Relaxed structures: amorphous SiO2/HfO2 with an oxide layer of 50% Pr and 50% Ta

Each slab has the added oxide between SiO2 below and HfO2 above. Learned potentials melted, quenched and relaxed it. DFT then relaxed only its middle, for up to 12 steps.

A slab (Hf24O112Pr4Si24Ta4), relaxed in r2SCAN:
168
Lattice="10.5 0 0 0 10.5 0 0 0 30" pbc="T T F"
O 3.696 0.195 5.472
O 1.957 2.213 5.51
O 0.95 10.071 5.559
O 6.264 9.827 5.672
O 7.103 7.134 5.846
Si 2.177 0.62 5.932
O 6.562 4.452 5.94
O 9.173 5.46 5.936
O 8.821 9.131 5.855
O 1.336 4.87 6.026
O 0.394 7.495 6.187
Si 5.102 0.3 6.329
O 3.919 3.954 6.285
Si 7.304 8.705 6.3
Si 10.387 9.056 6.343
O 5.554 1.892 6.448
Si 2.313 3.588 6.376
Si 7.601 5.665 6.383
Si 0.138 5.901 6.537
Si 5.445 3.518 6.743
O 2.238 0.575 7.541
O 4.855 10.169 7.813
O 2.057 3.175 7.924
O 6.982 8.707 7.914
O 10.259 9.547 7.886
O 7.612 5.646 8.005
O 0.058 5.784 8.151
O 5.776 3.847 8.332
Si 1.889 1.726 8.608
O 4.657 7.613 8.718
Si 5.565 8.991 8.678
O 0.335 1.472 9.005
Si 6.919 4.729 9.136
Si 10.296 10.442 9.214
O 8.774 0.632 9.406
O 2.183 6.625 9.361
O 7.892 3.419 9.589
Si 0.652 6.021 9.64
O 2.771 1.313 9.922
Si 3.567 7.241 9.903
O 5.918 9.577 10.13
Si 8.41 2.018 10.274
O 0.72 4.567 10.329
O 0.378 9.525 10.349
O 6.362 5.46 10.452
O 10.231 7.054 10.546
O 8.361 9.099 11.003
O 7.272 1.22 11.166
O 9.687 2.474 11.186
Si 9.872 8.532 11.17
Si 7.05 10.077 11.176
O 3.816 7.512 11.373
Si 0.428 3.475 11.513
Si 2.62 1.278 11.557
O 1.766 2.618 11.842
Si 6.643 5.758 12.065
O 4.118 1.283 12.201
O 1.879 0.014 12.26
O 6.993 7.288 12.314
O 8.008 4.937 12.474
O 10.26 8.855 12.693
O 6.404 9.955 12.687
O 0.179 4.306 12.841
O 5.279 5.39 12.955
Si 0.943 9.786 13.387
Ta 5.262 0.771 13.643
Ta 9.292 5.002 13.972
O 6.034 2.299 14.078
O 0.041 6.62 14.211
O 1.805 8.655 14.19
O 0.25 0.352 14.349
Si 4.492 6.013 14.276
O 2.788 6.157 14.35
Pr 7.202 8.088 14.322
O 8.775 3.29 14.588
Si 1.482 7.165 14.732
O 5.147 7.387 14.766
O 3.756 0.613 14.858
O 7.841 5.81 14.962
O 6.366 10.262 15.2
O 4.659 4.858 15.45
Pr 10.178 1.906 15.848
Pr 6.762 3.748 15.813
O 0.212 4.596 15.757
O 1.548 7.161 16.409
Pr 2.635 4.881 16.616
Ta 3.22 0.713 16.675
O 7.962 1.403 16.811
O 2.012 2.34 16.791
O 1.809 10.061 16.923
Ta 6.382 0.247 17.013
O 5.116 1.89 16.988
Si 9.895 4.971 17.118
O 8.867 3.722 17.249
O 9.098 6.347 17.321
O 4.604 9.935 17.266
Hf 1.285 8.418 18.118
O 6.992 9.213 18.093
O 9.94 9.385 18.244
O 0.541 4.613 18.282
O 3.686 6.2 18.399
O 6.587 3.731 18.528
O 10.255 1.664 18.632
O 3.311 3.702 18.679
O 6.755 6.661 18.729
O 3.225 1.15 18.77
Hf 8.313 2.511 18.819
Hf 8.625 7.743 18.802
O 6.64 1.19 18.901
Hf 4.954 7.716 18.878
O 3.147 8.657 18.889
Hf 1.583 2.574 19.05
Hf 4.97 2.55 19.125
O 0.054 7.124 19.124
O 8.691 4.098 20.022
Hf 10.164 0.004 20.062
Hf 6.858 5.181 20.124
O 1.3 9.395 20.106
Hf 3.316 5.212 20.209
Hf 0.001 5.433 20.226
O 5.125 9.236 20.262
Hf 3.193 10.228 20.251
Hf 6.82 10.298 20.332
O 8.509 9.226 20.362
O 1.521 3.972 20.474
O 5.089 4.057 20.501
O 1.521 1.292 20.647
O 8.5 1.315 20.617
O 8.543 6.535 20.596
O 4.977 6.607 20.621
O 4.952 1.26 20.719
O 1.737 6.457 20.746
O 3.296 0.133 22.322
O 6.801 0.133 22.322
O 10.299 0.132 22.323
O 3.304 5.384 22.322
O 6.805 5.383 22.319
O 10.301 5.382 22.321
O 3.305 2.66 22.522
O 6.806 2.661 22.519
O 10.304 2.661 22.52
O 3.304 7.912 22.517
O 6.802 7.911 22.514
O 10.304 7.91 22.517
Hf 1.553 1.549 22.808
Hf 8.554 1.548 22.808
Hf 5.056 1.55 22.807
Hf 1.554 6.8 22.804
Hf 5.053 6.799 22.802
Hf 8.553 6.799 22.801
Hf 3.305 4.135 23.909
Hf 6.806 4.138 23.907
Hf 10.304 4.135 23.909
Hf 3.302 9.386 23.907
Hf 6.802 9.383 23.906
Hf 10.302 9.385 23.907
O 1.551 0.18 24.281
O 5.05 0.181 24.279
O 8.552 0.181 24.283
O 1.553 2.988 24.336
O 5.057 2.991 24.333
O 8.555 2.992 24.333
O 1.554 5.43 24.277
O 5.056 5.431 24.276
O 8.553 5.434 24.28
O 1.552 8.239 24.329
O 5.053 8.239 24.33
O 8.551 8.24 24.326

A slab (Hf24O112Pr4Si24Ta4), relaxed in r2SCAN:
168
Lattice="10.5 0 0 0 10.5 0 0 0 30" pbc="T T F"
O 8.274 3.358 5.377
O 6.327 1.685 5.459
O 5.627 4.313 5.693
O 10.084 5.055 5.787
O 4.597 10.316 5.819
O 1.891 0.118 5.918
Si 6.782 3.162 5.949
O 0.167 2.249 6.092
Si 9.652 3.538 6.233
O 1.067 7.062 6.239
O 9.786 10.264 6.218
O 9.02 7.674 6.259
O 7.184 9.766 6.321
Si 5.993 0.391 6.386
O 3.303 5.57 6.534
O 3.271 8.268 6.458
Si 3.222 9.884 6.539
Si 0.534 0.724 6.621
Si 10.114 6.482 6.597
Si 8.67 9.215 6.749
Si 4.653 4.762 6.958
Si 2.508 6.942 6.951
O 6.888 3.154 7.577
O 4.352 3.371 7.795
O 9.363 3.619 7.817
O 5.704 0.952 7.91
O 5.41 5.811 7.924
O 3.261 10.345 8.091
O 9.987 6.098 8.189
O 0.81 0.624 8.251
Si 5.638 2.513 8.383
O 8.748 9.251 8.371
O 2.224 7.022 8.543
Si 9.175 4.836 8.855
O 6.569 7.898 8.869
Si 2.168 0.381 9.14
O 7.698 5.417 9.119
Si 6.348 6.304 9.124
Si 7.732 8.877 9.595
Si 2.15 7.831 9.938
O 1.841 9.434 9.921
O 5.611 2.871 9.972
O 2.661 1.545 10.085
O 10.167 4.534 10.097
O 7.447 10.342 10.331
O 5.517 5.916 10.521
O 3.643 7.638 10.58
O 1.004 6.992 10.716
O 8.15 7.982 10.931
Si 0.41 5.536 11.152
Ta 5.298 4.013 11.516
O 7.256 4.248 11.598
O 9.729 0.146 11.698
Si 2.887 1.545 11.699
Si 8.121 0.279 11.774
Si 4.512 7.033 11.806
O 3.728 2.9 11.943
O 1.616 4.751 11.903
O 3.603 0.135 12.162
O 9.717 5.818 12.171
O 1.425 1.502 12.403
O 7.85 1.756 12.357
O 4.166 5.504 12.417
O 5.936 7.638 12.374
Si 7.498 8.089 12.448
O 1.297 9.397 12.675
Si 0.408 0.273 12.808
Si 7.471 3.246 12.855
O 7.551 9.685 12.857
O 3.604 7.966 13.009
Si 2.871 9.45 13.058
O 5.874 3.232 13.228
Ta 2.392 4.891 13.677
O 8.174 7.33 13.705
O 8.445 3.884 14.01
Hf 9.38 5.775 14.052
O 10.413 0.516 14.311
O 0.905 5.814 14.289
O 2.165 3.279 14.412
O 2.987 9.813 14.616
O 3.658 5.657 15.047
Pr 4.48 8.128 15.409
Pr 2.139 1.331 15.819
O 4.451 0.751 16.132
O 6.137 4.621 16.13
O 9.27 5.573 16.108
Pr 9.084 10.322 16.173
O 7.251 1.365 16.284
Pr 8.152 3.522 16.475
Ta 4.449 4.91 16.698
O 6.346 9.132 16.655
O 0.793 10.036 16.786
O 10.12 2.131 16.934
O 3.461 3.271 16.916
Ta 5.846 0.478 17.186
O 1.006 7.373 17.156
O 3.195 8.904 17.164
O 8.809 8.238 17.304
O 4.378 6.719 17.356
Si 1.593 8.839 17.448
Hf 9.77 6.609 17.737
O 1.961 1.504 18.514
O 8.044 10.381 18.508
O 5.267 1.696 18.64
O 9.174 4.188 18.551
Hf 0.254 2.771 18.688
O 4.877 4.462 18.658
Hf 7.202 8.457 18.721
O 1.786 4.125 18.814
O 5.351 9.694 18.823
Hf 3.536 2.842 19.016
Hf 3.874 8.183 19.064
O 1.786 9.023 19.073
O 8.153 6.67 19.158
O 5.66 7.253 19.595
O 0.103 6.344 19.688
O 10.364 1.39 20.042
O 3.249 6.582 20.112
Hf 1.639 0.12 20.31
Hf 8.831 5.176 20.317
Hf 5.17 5.46 20.344
Hf 8.634 0.281 20.414
Hf 5.277 0.485 20.44
Hf 1.68 5.368 20.379
O 3.478 1.424 20.541
O 7.038 1.394 20.734
O 7.248 9.198 20.713
O 3.54 4.101 20.813
O 6.967 4.519 20.758
O 3.623 9.371 20.789
O 0.024 4.04 20.854
O 10.469 9.557 20.896
O 1.769 0.038 22.47
O 5.27 0.042 22.471
O 8.761 0.042 22.471
O 1.769 5.289 22.475
O 5.271 5.293 22.476
O 8.762 5.294 22.477
O 1.773 2.763 22.666
O 5.274 2.765 22.671
O 8.772 2.766 22.669
O 1.772 8.012 22.668
O 5.272 8.014 22.672
O 8.771 8.015 22.669
Hf 0.023 3.878 22.957
Hf 3.523 3.878 22.957
Hf 7.022 3.883 22.96
Hf 0.022 9.126 22.953
Hf 3.524 9.127 22.954
Hf 7.021 9.132 22.957
Hf 1.772 1.291 24.053
Hf 5.273 1.292 24.057
Hf 8.771 1.293 24.055
Hf 1.772 6.541 24.057
Hf 5.273 6.543 24.061
Hf 8.771 6.544 24.06
O 0.021 5.248 24.428
O 3.522 5.247 24.43
O 7.02 5.249 24.439
O 0.02 10.497 24.423
O 3.521 10.496 24.425
O 7.02 10.498 24.433
O 0.024 2.438 24.482
O 3.522 2.438 24.483
O 7.023 2.44 24.483
O 0.023 7.689 24.483
O 3.522 7.689 24.485
O 7.023 7.691 24.485

A slab (Hf24O112Pr4Si24Ta4), relaxed in r2SCAN:
168
Lattice="10.5 0 0 0 10.5 0 0 0 30" pbc="T T F"
O 10.432 10.447 5.223
O 2.629 0.649 5.324
O 0.204 5.222 5.321
O 7.85 9.579 5.346
O 2.8 4.302 5.44
O 0.784 2.546 5.501
O 8.093 5.905 5.512
O 5.471 4.987 5.552
O 6.049 7.687 5.705
O 9.876 7.841 5.674
O 5.212 10.276 5.72
Si 1.084 0.961 5.804
Si 1.238 4.073 5.902
Si 9.383 9.387 5.916
O 4.524 2.376 6.036
Si 6.55 6.152 6.019
Si 9.622 6.257 6.021
Si 4.257 4.004 6.136
Si 6.425 9.243 6.104
Si 4.026 0.804 6.192
O 1.032 0.646 7.392
O 1.184 4.244 7.514
O 9.28 9.691 7.521
O 6.723 6.075 7.613
O 9.85 6.064 7.64
O 3.598 0.367 7.725
O 4.113 4.438 7.693
O 6.734 9.429 7.706
Si 2.177 0.593 8.514
Si 0.467 5.274 8.534
Si 8.024 10.09 8.469
O 7.815 1.216 8.56
O 4.754 7.685 8.697
O 5.628 2.714 8.839
Si 6.019 6.662 9.011
Si 4.681 4.011 9.137
O 2.376 9.453 9.119
O 1.436 6.301 9.31
O 10.211 4.294 9.548
Si 6.888 2.047 9.637
Si 3.743 8.669 9.595
O 1.718 1.439 9.758
O 5.442 5.32 9.764
O 8.288 9.577 9.937
O 3.448 3.647 10.104
O 7.069 7.316 10.124
O 7.786 3.281 10.181
O 4.699 9.807 10.186
Si 9.3 3.58 10.652
Si 1.898 6.718 10.811
O 3.292 7.575 10.766
O 6.333 1.159 10.881
O 9.919 2.114 11.008
Si 7.695 8.557 11.029
Si 0.902 1.496 11.17
O 0.857 7.731 11.496
Si 5.445 10.415 11.492
Si 2.868 3.842 11.622
O 2.166 5.369 11.673
O 0.668 10.441 11.721
O 1.774 2.666 11.893
O 9.306 4.65 11.854
O 6.511 9.215 11.915
O 8.997 8.496 12.036
Si 0.075 8.941 12.24
O 4.395 0.201 12.647
O 4.033 3.915 12.688
O 7.117 5.635 13.042
Si 8.455 4.798 13.216
Pr 4.946 5.878 13.28
O 8.215 3.241 13.683
O 0.446 8.934 13.815
Pr 2.8 9.941 14.101
O 1.578 1.451 14.156
O 9.418 5.5 14.339
O 4.414 7.973 14.591
O 6.715 1.27 14.961
Ta 8.224 2.212 15.256
O 4.908 4.715 15.293
O 9.546 0.777 15.546
Pr 9.464 8.767 15.729
O 7.018 8.931 15.668
Ta 0.942 1.76 15.805
O 10.098 3.325 15.799
O 4.445 10.391 15.852
Pr 4.92 2.302 16.112
Ta 5.259 8.717 16.095
Ta 9.746 5.316 16.21
O 1.693 0.023 16.31
O 2.334 2.959 16.346
O 0.42 6.73 16.433
O 7.321 3.329 16.477
O 3.001 6.254 16.458
O 8.304 6.544 16.504
Si 4.422 5.533 16.586
O 5.468 6.771 16.957
O 4.26 4.384 17.784
O 3.382 8.669 17.827
O 9.218 4.576 17.946
Hf 2.008 7 18.007
O 8.617 8.836 18.034
O 6.128 1.557 18.133
O 0.909 1.671 18.149
O 0.809 8.731 18.117
O 8.691 1.521 18.187
O 3.511 1.573 18.157
Hf 7.296 7.033 18.212
O 6.048 8.871 18.176
O 1.278 5.05 18.312
Hf 2.309 3.292 18.427
Hf 2.221 10.367 18.352
Hf 7.548 3.296 18.566
O 6.694 5.142 18.572
Hf 7.465 10.459 18.633
O 3.631 6.628 19.388
O 8.91 6.779 19.541
Hf 4.612 8.425 19.616
Hf 10.008 8.572 19.644
Hf 10.071 1.599 19.725
Hf 10.192 5.068 19.68
Hf 4.788 1.638 19.781
Hf 5.005 4.993 19.762
O 3.683 10.255 19.843
O 3.609 3.397 20.025
O 0.889 6.926 20.043
O 6.13 3.224 20.058
O 0.962 3.271 20.138
O 8.949 3.315 20.065
O 8.885 10.326 20.076
O 0.941 10.373 20.114
O 6.224 0.057 20.212
O 6.176 7.026 20.157
O 4.912 8.655 21.664
O 10.274 5.16 21.782
O 4.955 5.323 21.784
O 10.208 8.539 21.821
O 10.263 1.532 21.868
O 2.244 8.624 21.899
O 2.261 1.506 22.044
O 5.056 1.658 21.956
O 2.322 5.162 21.958
Hf 1.421 3.369 22.186
O 7.516 4.862 22.248
Hf 1.215 6.824 22.204
Hf 6.248 10.319 22.192
Hf 1.133 10.32 22.268
Hf 6.457 6.689 22.375
O 7.492 8.714 22.419
O 7.567 1.23 22.844
Hf 6.369 3.167 23.334
Hf 3.731 8.597 23.313
Hf 9.095 5.048 23.432
Hf 3.851 5.297 23.467
Hf 9.153 8.389 23.47
Hf 3.783 1.41 23.566
Hf 9.328 1.71 23.565
O 3.008 3.374 23.636
O 0.092 3.373 23.711
O 5.08 7.126 23.749
O 10.401 6.8 23.774
O 2.588 6.915 23.802
O 5.027 10.133 23.761
O 7.961 6.74 23.892
O 2.477 10.257 23.875
O 10 10.285 23.918
O 8.179 3.32 24.274
O 5.54 4.653 24.253
O 5.309 2.101 24.573

A slab (Hf24O112Pr4Si24Ta4), relaxed in r2SCAN:
168
Lattice="10.5 0 0 0 10.5 0 0 0 30" pbc="T T F"
O 8.019 7.15 5.403
O 6.321 9.27 5.508
O 5.318 6.712 5.655
O 4.869 4.063 5.796
O 8.17 0.663 5.858
O 5.598 1.404 6.03
Si 6.573 7.713 5.981
O 0.346 6.641 6.05
O 3.066 2.214 6.208
Si 6.651 0.181 6.295
O 2.818 5.676 6.302
O 0.367 1.914 6.447
Si 4.449 5.534 6.396
Si 9.285 6.987 6.442
Si 4.62 2.615 6.528
O 8.524 3.012 6.628
Si 9.27 1.555 6.723
O 1.88 10.378 6.774
Si 1.857 1.486 7.005
Si 1.638 6.504 7.052
O 9.398 8.479 7.094
O 8.886 5.684 7.324
O 2.342 7.92 7.372
O 6.735 7.722 7.601
Si 8.494 4.187 7.74
O 6.513 10.289 7.893
O 9.37 0.597 8.047
O 4.791 5.529 7.991
Si 1.972 9.331 8.007
O 4.869 2.918 8.13
O 7.057 4.287 8.441
Si 9.541 9.507 8.35
O 1.124 5.967 8.519
O 2.27 1.735 8.593
Si 6.81 8.898 8.711
O 9.59 3.572 8.768
Si 5.484 4.293 8.785
O 0.569 9.319 8.843
O 3.149 9.835 8.999
O 8.345 9.024 9.318
Si 2.899 0.762 9.776
Si 1.37 5.663 10.05
O 5.978 8.821 10.091
O 2.668 4.7 10.18
Si 9.761 3.501 10.357
O 5.211 4.494 10.37
O 4.256 1.313 10.495
O 0.161 4.788 10.696
O 1.397 7.069 10.788
O 8.257 3.504 10.924
O 1.9 0.492 11.035
O 0.072 2.292 11.097
Si 3.857 4.717 11.293
Si 6.337 8.705 11.683
Si 0.622 0.954 11.922
O 6.942 7.243 11.948
O 9.988 10.282 11.883
Si 4.622 1.96 11.951
O 6.191 2.296 12.122
O 3.739 3.307 12.168
Si 7.505 3.24 12.333
O 3.608 5.957 12.251
O 4.874 8.951 12.392
O 7.416 9.736 12.416
O 7.172 4.712 12.902
Pr 1.805 7.204 12.872
O 9.878 5.46 12.961
O 9.394 7.991 12.951
Si 8.981 9.564 12.952
O 4.221 0.911 13.148
Ta 8.246 6.334 13.06
O 8.576 2.519 13.314
O 0.977 1.365 13.474
Si 4.123 9.838 13.509
Pr 0.398 3.633 13.79
O 2.612 9.324 13.854
O 9.308 10.139 14.475
O 1.77 5.438 14.573
O 7.968 6.507 14.854
O 4.957 9.584 14.934
O 4.415 5.327 15.051
Pr 8.243 1.723 15.408
O 9.584 3.734 15.641
Si 2.942 5.67 15.632
Pr 1.025 10.073 15.638
O 6.901 3.647 16.038
Hf 8.396 5.189 16.263
O 2.796 7.16 16.376
O 3.205 0.36 16.724
O 6.345 0.758 16.746
Hf 5.262 4.564 16.664
Ta 4.95 10.032 16.732
O 10.136 1.137 16.771
O 6.513 6.083 16.888
O 9.862 6.511 16.885
O 3.03 4.761 17.022
O 5.286 8.562 17.912
O 5.035 3.01 18.184
Hf 2.739 6.513 18.324
O 1.206 0.013 18.436
O 8.368 2.587 18.377
O 1.081 7.855 18.358
O 1.19 2.52 18.466
O 8.323 5.3 18.476
O 8.336 0.166 18.564
O 1.067 5.377 18.601
O 4.744 5.721 18.619
O 8.31 7.842 18.554
O 4.757 0.418 18.698
Hf 2.847 1.319 18.681
Ta 9.994 1.411 18.709
Ta 10.002 6.694 18.723
Hf 6.602 1.506 18.782
Hf 6.606 6.724 18.774
O 3.162 8.117 19.732
O 3.112 2.838 20.042
Hf 1.314 3.964 19.995
Hf 8.303 3.985 20.014
Hf 4.746 4.124 19.953
Hf 1.291 9.178 19.954
Hf 4.788 9.313 19.983
Hf 8.274 9.272 20.005
O 10.018 2.824 20.197
O 6.535 2.913 20.238
O 6.432 8.176 20.248
O 10.037 8.127 20.255
O 2.935 0.119 20.401
O 6.569 0.197 20.418
O 10.085 0.188 20.367
O 2.959 5.333 20.405
O 6.575 5.424 20.407
O 9.933 5.42 20.43
O 1.269 4.256 22.092
O 4.764 4.257 22.094
O 8.274 4.26 22.094
O 1.264 9.507 22.086
O 4.774 9.508 22.087
O 8.269 9.509 22.087
O 1.273 1.535 22.275
O 4.767 1.536 22.28
O 8.27 1.535 22.28
O 1.27 6.781 22.284
O 4.769 6.783 22.282
O 8.267 6.784 22.282
Hf 3.019 0.418 22.566
Hf 6.519 0.418 22.568
Hf 10.021 0.416 22.567
Hf 3.019 5.664 22.577
Hf 6.518 5.668 22.574
Hf 10.018 5.665 22.577
Hf 1.271 3 23.673
Hf 4.768 3.001 23.675
Hf 8.272 3.001 23.673
Hf 1.269 8.251 23.671
Hf 4.77 8.252 23.671
Hf 8.269 8.255 23.672
O 6.519 4.294 24.045
O 3.017 9.542 24.034
O 6.521 9.547 24.043
O 10.018 9.545 24.042
O 3.019 1.848 24.1
O 6.519 1.854 24.096
O 10.023 1.851 24.093
O 3.015 4.291 24.05
O 10.023 4.293 24.051
O 3.021 7.101 24.103
O 6.517 7.104 24.1
O 10.017 7.104 24.099

A slab (Hf24O112Pr4Si24Ta4), relaxed in r2SCAN:
168
Lattice="10.5 0 0 0 10.5 0 0 0 30" pbc="T T F"
O 5.676 0.878 5.317
O 5.989 3.707 5.449
O 4.788 8.552 5.533
O 7.83 5.786 5.725
O 5.156 6.067 6.08
Si 5.198 10.013 6.136
Si 5.959 2.256 6.199
Si 6.423 5.077 6.225
O -0.001 6.681 6.172
O 2.629 6.923 6.212
Si 4.192 7.309 6.439
O 2.158 2.069 6.594
O 1.403 4.589 6.589
Si 8.938 6.659 6.58
O 8.448 8.192 6.573
O 8.978 0.225 6.807
O 7.445 2.252 6.823
O 3.774 10.405 6.805
Si 1.363 6.176 6.912
O 10.113 2.678 7.115
O 6.44 9.789 7.157
O 4.737 2.256 7.299
Si 1.163 3.161 7.275
Si 3.377 1.341 7.389
Si 8.837 1.728 7.42
Si 8.029 9.513 7.365
O 6.666 4.734 7.819
O 4.245 7.67 8.037
O 8.926 6.031 8.09
O 1.363 6.406 8.54
O 6.693 7.176 8.66
O 1.645 3.34 8.831
Si 7.486 5.762 8.774
O 2.813 1.052 8.887
O 8.643 1.626 9.027
O 8.263 9.516 8.976
Si 5.213 7.354 9.277
O 0.039 10.061 9.529
O 2.283 8.844 9.591
Si 9.051 0.183 9.729
Si 2.253 7.179 9.739
Si 2.221 2.206 9.916
O 3.826 6.633 10.037
O 7.456 5.094 10.208
Si 1.419 10.02 10.369
O 5.659 8.438 10.468
O 1.374 1.124 10.78
O 1.238 6.942 11.024
O 3.154 2.803 11.104
O 8.609 0.202 11.26
Si 7.184 5.434 11.762
O 7.339 7.036 11.889
O 1.453 9.395 11.904
Si 6.189 8.163 11.985
O 5.674 5.183 12.218
Si 0.731 7.942 12.214
O 9.66 8.385 12.205
O 3.757 0.505 12.46
Si 3.583 2.056 12.539
O 8.27 4.564 12.536
Si 8.898 9.793 12.557
O 4.869 2.922 13.012
O 4.98 8.013 12.954
O 7.287 9.284 12.979
Si 4.698 4.511 13.329
O 3.201 5.047 13.294
O 1.312 7.442 13.61
O 9.463 0.157 13.72
Pr 3.246 9.184 13.816
O 2.585 2.317 13.917
O 10.195 3.335 13.916
Si 8.8 4.143 13.998
Pr 1.27 5.165 14.386
Si 6.92 9.168 14.688
O 7.684 3.192 14.764
O 9.113 5.488 14.833
O 5.276 4.777 14.873
O 5.607 10.016 14.939
O 6.832 7.584 14.977
Pr 9.508 1.522 15.555
O 3.935 7.813 15.686
O 2.817 0.166 15.759
Ta 2.965 2.102 15.766
O 8.089 9.624 15.767
O 4.869 2.324 15.854
Hf 5.438 6.623 15.921
O 2.413 4.021 16.225
O 10.233 7.181 16.217
O 0.226 9.949 16.198
Ta 6.391 3.424 16.283
O 9.966 3.808 16.644
O 7.011 5.225 16.561
O 1.214 1.937 16.794
Hf 8.998 5.59 16.908
Ta 9.456 8.66 16.891
Pr 4.755 9.625 17.097
O 7.603 2.215 17.163
Hf 1.416 0.095 17.703
O 5.604 7.433 17.748
O 3.436 1.392 17.81
Hf 1.068 3.826 17.837
O 8.239 7.478 17.907
O 9.691 1.018 18.132
O 5.55 3.8 18.071
O 0.082 5.561 18.362
O 2.849 9.274 18.399
O 10.4 9.054 18.544
O 8.233 4.304 18.651
O 6.515 9.695 18.797
Ta 8.609 2.311 18.983
Hf 4.445 2.453 19.12
O 2.864 3.859 19.092
Hf 6.687 7.664 19.448
O 10.418 3.176 19.481
O 6.593 2.104 19.585
O 1.373 0.537 19.769
O 5.223 6.065 20.037
Hf 6.641 4.515 20.111
Hf 9.823 5.051 20.22
O 4.51 0.776 20.304
O 7.92 6.137 20.287
Hf 3.052 9.748 20.322
Hf 10.121 9.978 20.283
O 8.592 0.918 20.44
Hf 6.593 0.175 20.47
Hf 3.295 5.238 20.457
O 1.344 5.48 20.626
O 8.152 8.882 20.723
O 4.731 3.649 20.834
O 4.871 8.715 20.762
O 8.347 3.533 20.881
O 1.296 8.769 20.897
O 3.054 4.686 22.443
O 6.551 4.689 22.443
O 10.045 4.69 22.444
O 3.052 9.936 22.444
O 6.552 9.94 22.445
O 10.045 9.941 22.445
O 3.057 2.16 22.636
O 6.557 2.163 22.641
O 10.057 2.165 22.641
O 3.058 7.411 22.637
O 6.558 7.414 22.641
O 10.056 7.415 22.641
Hf 1.307 3.277 22.928
Hf 4.807 3.278 22.928
Hf 8.306 3.28 22.93
Hf 1.307 8.527 22.928
Hf 4.808 8.527 22.929
Hf 8.306 8.53 22.932
Hf 3.057 0.691 24.028
Hf 6.557 0.692 24.031
Hf 10.056 0.694 24.03
Hf 3.057 5.94 24.026
Hf 6.557 5.941 24.03
Hf 10.056 5.943 24.029
O 1.304 4.648 24.396
O 4.807 4.647 24.399
O 8.302 4.65 24.403
O 1.304 9.898 24.398
O 4.807 9.898 24.4
O 8.302 9.901 24.405
O 1.309 1.839 24.454
O 4.805 1.839 24.455
O 8.308 1.843 24.456
O 1.309 7.088 24.454
O 4.806 7.089 24.455
O 8.308 7.092 24.457
